Relaxed surfaces of Ag3Sc2V3O12 (Ia-3d)

Miller indices refer to the conventional cell with roughly a = 12.7 Å. A slab's termination, or an adsorbate's site, needn't be the most stable one. Unless it was free, the lattice is the bulk crystal's, which may come from another functional.

A (100) slab (24 Ag, 96 O, 16 Sc and 24 V atoms), relaxed in r2SCAN with the first 68 atoms held:
160
Lattice="12.6994 0 0 0 12.6994 0 0 0 27.5994" pbc="T T F"
O 10.764 0.562 11.605
O 1.936 5.787 11.605
O 8.285 6.912 11.605
O 4.414 12.137 11.605
O 0.607 1.936 11.65
O 12.092 4.414 11.65
O 5.743 8.285 11.65
O 6.957 10.764 11.65
Sc 0 0 12.212
Sc 6.35 0 12.212
Ag 3.175 1.587 12.212
V 9.525 1.587 12.212
V 3.175 4.762 12.212
Ag 9.525 4.762 12.212
Sc 0 6.35 12.212
Sc 6.35 6.35 12.212
Ag 3.175 7.937 12.212
V 9.525 7.937 12.212
V 3.175 11.112 12.212
Ag 9.525 11.112 12.212
O 8.285 0.562 12.819
O 5.743 1.936 12.775
O 6.957 4.414 12.775
O 4.414 5.787 12.819
O 10.764 6.912 12.819
O 0.607 8.285 12.775
O 12.092 10.764 12.775
O 1.936 12.137 12.819
O 10.132 2.613 13.451
O 2.568 3.737 13.451
O 8.917 8.962 13.451
O 3.782 10.087 13.451
Ag 0 3.175 13.8
V 6.35 3.175 13.8
V 0 9.525 13.8
Ag 6.35 9.525 13.8
O 12.137 0.607 14.148
O 0.562 5.743 14.148
O 6.912 6.957 14.148
O 5.787 12.092 14.148
O 3.737 1.239 14.78
O 7.589 2.568 14.825
O 5.111 3.782 14.825
O 8.962 5.111 14.78
O 2.613 7.589 14.78
O 11.46 8.917 14.825
O 1.239 10.132 14.825
O 10.087 11.46 14.78
Ag 1.587 0 15.387
V 4.762 0 15.387
Ag 7.937 0 15.387
V 11.112 0 15.387
Sc 3.175 3.175 15.387
Sc 9.525 3.175 15.387
V 1.587 6.35 15.387
Ag 4.762 6.35 15.387
V 7.937 6.35 15.387
Ag 11.112 6.35 15.387
Sc 3.175 9.525 15.387
Sc 9.525 9.525 15.387
O 1.239 2.568 15.949
O 11.46 3.782 15.949
O 5.111 8.917 15.949
O 7.589 10.132 15.949
O 10.087 1.239 15.994
O 2.613 5.111 15.994
O 8.962 7.589 15.994
O 3.737 11.46 15.994
O 12.677 7.96 7.225
Ag 12.438 3.088 7.49
O 11.65 5.234 7.566
O 5.832 6.346 7.622
O 0.197 0.782 7.729
O 6.82 12.082 7.748
O 1.631 10.782 7.913
V 0.396 9.404 8.117
O 8.856 1.228 8.243
V 11.624 6.748 8.232
O 10.088 7.529 8.257
O 4.831 2.265 8.415
Ag 6.507 3.462 8.441
O 3.534 5.014 8.488
O 8.361 4.434 8.591
O 11.586 9.999 8.576
V 1.202 12.543 8.673
V 4.758 6.252 8.831
Ag 7.933 6.549 8.868
V 7.896 12.589 8.851
Ag 4.857 0.093 8.982
O 2.54 0.784 9.015
O 3.859 7.789 8.96
Ag 10.911 0.039 9.078
Sc 9.346 2.954 9.105
Sc 3.328 3.085 9.112
Sc 9.503 9.341 9.124
Sc 3.261 9.595 9.135
Ag 1.664 6.082 9.198
O 9.069 11.27 9.191
O 1.286 8.654 9.321
O 1.198 3.58 9.518
O 11.355 2.651 9.623
O 7.574 8.877 9.603
O 5.106 10.23 9.629
O 12.227 6.675 9.835
O 0.426 12.184 10.169
O 7.054 0.361 10.274
O 5.62 5.945 10.284
V 12.667 3.153 10.61
V 6.34 9.534 10.615
Ag 12.544 9.74 10.814
O 2.585 10.13 10.944
O 8.894 2.644 11.046
O 3.716 3.657 11.038
O 10.18 8.942 10.963
O 6.919 5.663 16.579
O 0.541 6.85 16.625
O 12.103 12.081 16.619
O 5.683 0.654 16.68
V 6.325 9.558 16.943
V 0 3.155 17.016
Ag 5.778 3.174 17
O 2.841 8.862 17.412
O 9.178 3.853 17.515
O 9.697 10.068 17.546
O 8.435 12.496 17.59
O 5.641 10.846 17.832
O 0.69 4.336 17.966
O 4.571 6.679 17.959
O 12.179 1.89 18.071
Ag 10.104 7.824 18.073
O 6.9 8.395 18.063
Ag 9.77 1.728 18.384
Sc 6.537 6.435 18.361
Ag 3.105 4.648 18.525
Sc 6.524 12.582 18.479
O 4.073 2.678 18.594
Sc 0.165 6.344 18.62
V 3.375 7.786 18.627
V 9.184 11.32 18.586
Ag 3.322 11.377 18.614
Sc 12.38 12.586 18.558
O 7.187 1.911 18.825
O 8.563 6.208 18.909
V 9.433 4.742 18.961
Ag 0.334 9.681 18.996
O 1.197 11.584 18.963
O 6.29 4.532 19.125
O 11.971 7.917 19.103
O 11.041 5.099 19.161
O 2.082 6.745 19.201
O 10.552 12.081 19.326
O 7.785 11.106 19.602
O 4.94 0.21 19.688
O 4.142 8.629 19.848
V 6.992 3.207 19.895
V 4.367 1.822 20.065
Ag 5.956 9.824 20.111
O 8.636 3.749 20.305
O 3.047 1.781 20.948
O 5.802 2.65 21.006

A (110) slab (24 Ag, 96 O, 16 Sc and 24 V atoms), relaxed in r2SCAN with the first 88 atoms held:
160
Lattice="10.998 0 0 -3.666 10.369 0 0 0 32.8597" pbc="T T F"
Sc 0 0 11.94
Sc 5.499 0 11.94
O 7.372 4.081 11.908
Sc -1.833 5.185 11.94
Sc 3.666 5.185 11.94
O 5.459 6.288 11.908
O 1.873 4.081 11.972
O -0.04 6.288 11.972
O 6.643 1.562 12.767
O 6.189 8.807 12.767
O 9.855 1.497 12.879
O 4.758 3.669 12.911
O 8.073 6.7 12.911
O 2.977 8.872 12.879
Ag 2.75 1.944 13.062
V 6.416 3.24 13.062
V 6.416 7.129 13.062
Ag -0.917 8.425 13.062
O 4.356 0.065 13.706
O -1.391 4.183 13.738
O 3.224 6.186 13.738
O -2.523 10.304 13.706
Ag 8.249 0 14.185
V -0.917 2.592 14.185
Ag 0.917 5.185 14.185
V 2.75 7.777 14.185
O 0.741 2.676 14.632
O 1.092 7.693 14.632
O 6.89 3.649 14.664
O 5.941 6.72 14.664
V 4.583 0.648 15.307
Ag 4.583 4.536 15.307
Ag 8.249 5.833 15.307
V -2.75 9.721 15.307
O 9.125 2.013 15.49
O 3.626 2.068 15.459
O -1.793 8.301 15.459
O 3.706 8.356 15.49
O 6.24 0.993 15.603
O 6.591 9.376 15.603
Sc 1.833 2.592 16.43
Sc 7.332 2.592 16.43
O 2.275 4.65 16.398
O -0.442 5.719 16.398
Sc 0 7.777 16.43
Sc 5.499 7.777 16.43
O 1.391 0.534 16.462
O 0.442 9.835 16.462
O 8.424 4.191 17.257
O 4.407 6.178 17.257
O 0.04 3.116 17.401
O 5.539 3.171 17.369
O 7.292 7.198 17.369
O 1.793 7.253 17.401
Ag 10.082 0.648 17.552
V -0.917 4.536 17.552
V 2.75 5.833 17.552
Ag 2.75 9.721 17.552
O 7.774 1.536 18.196
O 2.925 2.509 18.228
O -1.092 7.86 18.228
O 5.057 8.833 18.196
Ag 2.75 0 18.675
V 4.583 2.592 18.675
Ag 6.416 5.185 18.675
V -2.75 7.777 18.675
O 5.057 1.001 19.122
O -3.224 9.368 19.122
O -0.689 5.12 19.153
O 2.523 5.25 19.153
V 8.249 1.944 19.797
Ag 0.917 3.24 19.797
Ag 0.917 7.129 19.797
V 4.583 8.425 19.797
O 9.906 1.515 19.949
O 2.925 8.854 19.949
O 4.81 3.687 19.98
O 8.022 6.682 19.98
O 8.022 3.622 20.093
O 4.81 6.747 20.093
Sc 0 0 20.92
Sc 5.499 0 20.92
O 1.793 1.103 20.888
Sc -1.833 5.185 20.92
Sc 3.666 5.185 20.92
O 0.04 9.266 20.888
O 7.292 1.103 20.952
O 5.539 9.266 20.952
O 2.024 9.904 7.483
O 7.571 6.09 7.551
O 4.814 5.419 7.811
Sc 5.799 6.975 7.792
O 8.364 0.662 7.862
O 4.178 8.346 8.033
Ag 0.313 8.797 8.042
Ag -1.338 5.896 8.107
O 0.157 1.064 8.216
Ag 6.771 4.248 8.221
O -1.879 8.888 8.383
V 3.383 9.796 8.403
Ag 2.849 5.092 8.462
O 3.305 1.656 8.623
V 9.627 1.144 8.892
O 6.101 2.429 9.125
Sc 1.867 0.463 9.244
O 0.45 6.724 9.174
O 1.254 3.859 9.287
O 6.589 8.001 9.453
V 4.469 2.375 9.712
V -2.737 8.003 9.661
Ag 8.143 2.884 10.14
O 3.025 10.003 10.067
O 4.032 3.907 10.248
O 9.583 0.307 10.308
O -2.239 6.524 10.29
V 0.855 3.345 10.781
V 0.923 7.102 10.768
Ag 4.47 8.288 10.837
O -2.384 9.301 10.805
O 1.094 1.563 10.851
O -0.88 3.649 10.895
O 2.58 6.635 10.905
O 4.277 1.348 11.068
O 0.72 8.782 11.08
O 2.553 3.597 21.78
O 2.444 6.532 21.792
O 4.413 1.45 21.954
Ag 6.303 3.104 22.023
O -0.739 6.748 22.008
O -2.713 8.834 21.965
V 2.756 1.917 22.092
O -0.551 4.117 22.054
V -0.978 8.53 22.079
O -0.406 1.339 22.569
O 7.75 5.491 22.551
O 2.199 9.092 22.611
Ag 6.31 8.068 22.719
O 4.858 4.818 22.793
V 2.636 7.56 23.148
V -0.904 2.819 23.198
O 8.422 2.816 23.407
Sc 0.034 5.648 23.615
O -0.579 9.043 23.572
O 2.283 1.54 23.686
O 4.268 7.614 23.735
V 7.794 6.328 23.968
O 1.472 6.84 24.237
Ag 1.016 10.277 24.398
O -0.046 3.704 24.477
V 5.216 4.611 24.457
O -1.676 6.249 24.643
Ag 4.938 9.433 24.639
Ag 0.495 0.711 24.753
O 6.011 3.161 24.826
Ag 2.146 3.613 24.817
O 6.647 0.234 25.049
O 6.531 5.846 24.997
Sc 7.632 1.79 25.068
O 9.404 0.905 25.308
O 3.857 4.719 25.377

A (100) slab (24 Ag, 96 O, 16 Sc and 24 V atoms), relaxed in r2SCAN with the first 64 atoms held:
160
Lattice="12.6994 0 0 0 12.6994 0 0 0 28.6246" pbc="T T F"
Sc 0 0 12.212
Sc 6.35 0 12.212
V 3.175 1.587 12.212
Ag 9.525 1.587 12.212
Ag 3.175 4.762 12.212
V 9.525 4.762 12.212
Sc 0 6.35 12.212
Sc 6.35 6.35 12.212
V 3.175 7.937 12.212
Ag 9.525 7.937 12.212
Ag 3.175 11.112 12.212
V 9.525 11.112 12.212
O 4.414 0.562 12.819
O 6.957 1.936 12.775
O 5.743 4.414 12.775
O 8.285 5.787 12.819
O 1.936 6.912 12.819
O 12.092 8.285 12.775
O 0.607 10.764 12.775
O 10.764 12.137 12.819
O 2.568 2.613 13.451
O 10.132 3.737 13.451
O 3.782 8.962 13.451
O 8.917 10.087 13.451
Ag 0 3.175 13.8
V 6.35 3.175 13.8
V 0 9.525 13.8
Ag 6.35 9.525 13.8
O 0.562 0.607 14.148
O 12.137 5.743 14.148
O 5.787 6.957 14.148
O 6.912 12.092 14.148
O 8.962 1.239 14.78
O 5.111 2.568 14.825
O 7.589 3.782 14.825
O 3.737 5.111 14.78
O 10.087 7.589 14.78
O 1.239 8.917 14.825
O 11.46 10.132 14.825
O 2.613 11.46 14.78
V 1.587 0 15.387
Ag 4.762 0 15.387
V 7.937 0 15.387
Ag 11.112 0 15.387
Sc 3.175 3.175 15.387
Sc 9.525 3.175 15.387
Ag 1.587 6.35 15.387
V 4.762 6.35 15.387
Ag 7.937 6.35 15.387
V 11.112 6.35 15.387
Sc 3.175 9.525 15.387
Sc 9.525 9.525 15.387
O 11.46 2.568 15.949
O 1.239 3.782 15.949
O 7.589 8.917 15.949
O 5.111 10.132 15.949
O 2.613 1.239 15.994
O 10.087 5.111 15.994
O 3.737 7.589 15.994
O 8.962 11.46 15.994
O 6.912 0.607 16.626
O 5.787 5.743 16.626
O 12.137 6.957 16.626
O 0.562 12.092 16.626
Ag 0 3.175 7.492
O 11.81 1.074 7.637
O 0.89 5.276 7.637
O 6.86 6.676 7.718
O 5.84 12.374 7.718
O 2.397 7.704 8.242
O 10.303 11.345 8.242
O 3.898 1.538 8.305
O 8.801 4.812 8.305
V 4.726 0.088 8.829
V 10.983 0.174 8.766
V 1.717 6.176 8.766
V 7.973 6.261 8.829
Ag 4.902 6.452 9.01
O 9.155 7.639 9.013
O 3.544 11.41 9.013
Ag 7.798 12.598 9.01
Sc 3.213 9.353 9.128
Sc 9.486 9.696 9.128
Sc 3.081 3.06 9.246
Sc 9.618 3.289 9.246
O 9.64 1.25 9.259
O 3.059 5.1 9.259
Ag 11.307 7.262 9.475
O 5.109 8.879 9.504
O 7.59 10.17 9.504
Ag 1.393 11.787 9.475
O 1.219 2.573 9.636
O 11.48 3.777 9.636
O 0.64 6.542 10.081
O 12.059 12.507 10.081
O 5.623 0.514 10.264
O 7.077 5.836 10.264
Ag 0 9.525 10.378
V 6.35 9.525 10.534
V 0 3.175 10.705
Ag 6.35 3.175 10.742
O 2.562 8.971 10.944
O 10.137 10.079 10.944
O 3.874 2.674 10.996
O 8.825 3.676 10.996
O 7.001 8.311 11.539
O 5.698 10.738 11.539
O 1.934 0.594 11.571
O 10.766 5.756 11.571
O 4.415 6.927 11.587
O 8.284 12.122 11.587
O 12.026 1.967 11.691
O 0.674 4.383 11.691
V 0 3.175 17.02
V 6.35 9.525 16.994
O 8.927 2.554 17.236
O 3.773 3.796 17.236
Ag 0 9.525 17.156
Ag 6.35 3.175 17.286
O 9.887 8.978 17.452
O 2.812 10.071 17.452
O 8.214 6.685 17.67
O 4.485 12.364 17.67
O 0.619 1.966 18.016
O 12.081 4.384 18.016
O 5.769 8.28 17.994
O 6.931 10.769 17.994
O 10.903 0.505 18.061
O 1.796 5.844 18.061
Ag 2.637 7.963 18.256
Ag 10.062 11.086 18.256
Sc 0.233 0.016 18.534
Sc 6.405 0.065 18.534
V 9.541 1.543 18.534
V 3.158 4.807 18.534
Sc 6.295 6.284 18.534
Sc 12.467 6.334 18.534
V 9.24 7.722 18.556
V 3.459 11.327 18.556
O 8.301 0.454 19.071
O 4.398 5.896 19.071
O 10.524 6.677 19.135
O 0.485 8.119 19.123
O 12.214 10.93 19.123
O 2.176 12.372 19.135
O 5.678 1.795 19.267
O 7.022 4.555 19.267
Ag 3.307 1.707 19.401
Ag 9.392 4.642 19.401
O 10.046 2.541 19.723
O 2.653 3.809 19.723
O 8.216 8.292 19.743
O 4.483 10.757 19.743
Ag 6.35 9.525 20.12
V 0 9.525 20.214
V 6.35 3.175 20.323
O 11.441 9.087 21.137
O 1.258 9.962 21.137
O 7.53 2.631 21.288
O 5.169 3.719 21.288

A (211) slab (24 Ag, 96 O, 16 Sc and 24 V atoms), relaxed in r2SCAN with the first 58 atoms held:
160
Lattice="10.998 0 0 0 17.9597 0 0 0 25.269" pbc="T T F"
Ag 4.583 1.122 10.883
Ag 10.082 7.857 10.883
V 4.583 10.102 10.883
V 10.082 16.837 10.883
O 2.275 0.032 10.997
O 7.774 8.948 10.997
Ag 0.917 2.245 11.531
Sc 3.666 4.49 11.531
Sc 9.165 4.49 11.531
Ag 6.416 6.735 11.531
Ag 0.917 11.225 11.531
O 4.81 11.703 11.466
Sc 3.666 13.47 11.531
Sc 9.165 13.47 11.531
O 10.309 15.236 11.466
Ag 6.416 15.715 11.531
O 8.022 11.703 11.596
O 2.523 15.236 11.596
O 10.556 0.032 12.066
O 5.057 8.948 12.066
Ag 8.249 1.122 12.179
Ag 2.75 7.857 12.179
V 8.249 10.102 12.179
V 2.75 16.837 12.179
O 3.224 2.692 12.533
O 8.723 6.288 12.533
O 9.906 9.807 12.525
O 4.407 17.133 12.525
O 5.459 4.522 12.635
O 10.958 4.458 12.635
O 8.073 3.519 13.047
O 2.574 5.461 13.047
O 2.523 12.53 13.029
O 8.022 14.409 13.029
O 5.941 1.766 13.067
O 0.442 7.214 13.067
O 10.309 12.643 13.094
O 4.81 14.297 13.094
V 6.416 3.367 13.476
V 0.917 5.612 13.476
O 1.793 9.919 13.545
Ag 6.416 12.347 13.476
Ag 0.917 14.592 13.476
O 7.292 17.02 13.545
O 7.292 9.951 13.6
O 1.793 16.989 13.6
O 1.092 1.798 14.04
O 6.591 7.182 14.04
Sc 0 0 14.124
Sc 5.499 0 14.124
V 2.75 2.245 14.124
V 8.249 6.735 14.124
Sc 0 8.98 14.124
Sc 5.499 8.98 14.124
V 2.75 11.225 14.124
V 8.249 15.715 14.124
O 4.407 10.778 14.207
O 9.906 16.162 14.207
O 9.468 14.358 7.095
O 10.194 11.724 7.182
O 0.322 9.073 7.383
O 2.645 11.358 7.722
O 3.991 13.952 7.794
O 1.027 13.669 7.909
O 6.53 3.548 8.046
O 1.109 5.131 8.021
V 10.246 13.292 7.965
O 9.454 3.509 8.099
O 3.932 5.197 8.052
V 10.294 10.172 8.087
Ag 2.485 3.37 8.232
O 8.619 9.761 8.241
Ag 7.88 5.364 8.345
O 3.418 7.884 8.287
V 2.612 12.877 8.265
O 5.94 16.35 8.321
O 8.942 0.847 8.364
O 6.065 6.943 8.359
O 3.402 1.498 8.681
O 0.628 1.83 8.656
V 4.56 15.427 8.712
V 4.403 6.557 8.802
O 3.207 16.433 8.777
V 9.917 2.201 8.928
Sc 1.888 8.939 8.861
Sc 2.009 0.326 8.975
Sc 7.279 8.427 9.042
Sc 7.4 17.832 8.962
Ag 7.391 11.527 9.315
O 8.576 7.064 9.362
O 9.479 13.18 9.546
O 0.034 17.084 9.527
V 6.346 3.161 9.624
V 0.904 5.598 9.581
O 5.644 9.901 9.555
O 0.112 10.373 9.554
Ag 1.255 15.156 9.617
O 6.687 1.399 9.94
O 1.165 7.36 9.875
O 2.557 12.784 9.956
O 10.327 5.249 10.094
O 4.757 3.476 10.158
O 4.879 14.717 10.239
O 2.93 9.83 10.444
O 7.378 4.215 10.525
O 1.92 4.552 10.529
O 8.348 16.888 10.492
O 4.287 6.308 10.568
O 9.67 2.532 10.659
Ag 10.018 3.263 14.533
Ag 4.517 5.718 14.557
O 3.735 0.985 14.691
O 9.218 7.981 14.693
V 9.997 12.19 14.776
V 4.487 14.662 14.753
O 9.22 1.062 14.889
O 3.791 7.902 14.915
O 8.293 12.291 15.092
O 3.022 3.551 15.236
O 6.147 3.679 15.168
O 0.615 5.248 15.153
O 8.529 5.394 15.221
O 10.454 10.625 15.185
O 2.865 14.5 15.209
O 5.019 16.252 15.209
O 2.194 11.725 15.62
O 5.437 13.554 15.649
O 6.533 0.752 15.843
O 1.098 8.24 15.844
O 10.777 13.252 15.812
O 7.826 15.278 15.754
O 0.655 0.378 16.177
V 8.213 1.122 16.287
V 2.73 7.798 16.297
O 6.191 8.874 16.258
Sc 7.297 13.393 16.378
Sc 1.843 4.5 16.472
Sc 7.382 4.451 16.461
Sc 1.704 13.574 16.707
Ag 4.697 0.823 16.984
O 8.237 2.699 17.006
O 2.731 6.174 16.957
Ag 10.279 8.252 16.998
Ag 6.433 16.521 17.087
O 6.51 6.06 17.322
V 6.849 7.749 17.383
Ag 6.258 10.698 17.361
Ag 10.276 16.452 17.428
O 8.682 17.888 17.365
V 1.316 1.226 17.454
O 1.073 2.92 17.507
O 3.288 8.795 17.492
O 0.874 15.122 17.597
Ag 3.109 10.842 17.813
O 8.373 8.106 17.89
O 2.869 0.692 18.007
Ag 2.174 16.62 18.022
O 6.875 12.62 18.07
O 2.777 12.906 18.187
Ag 4.82 12.964 18.309
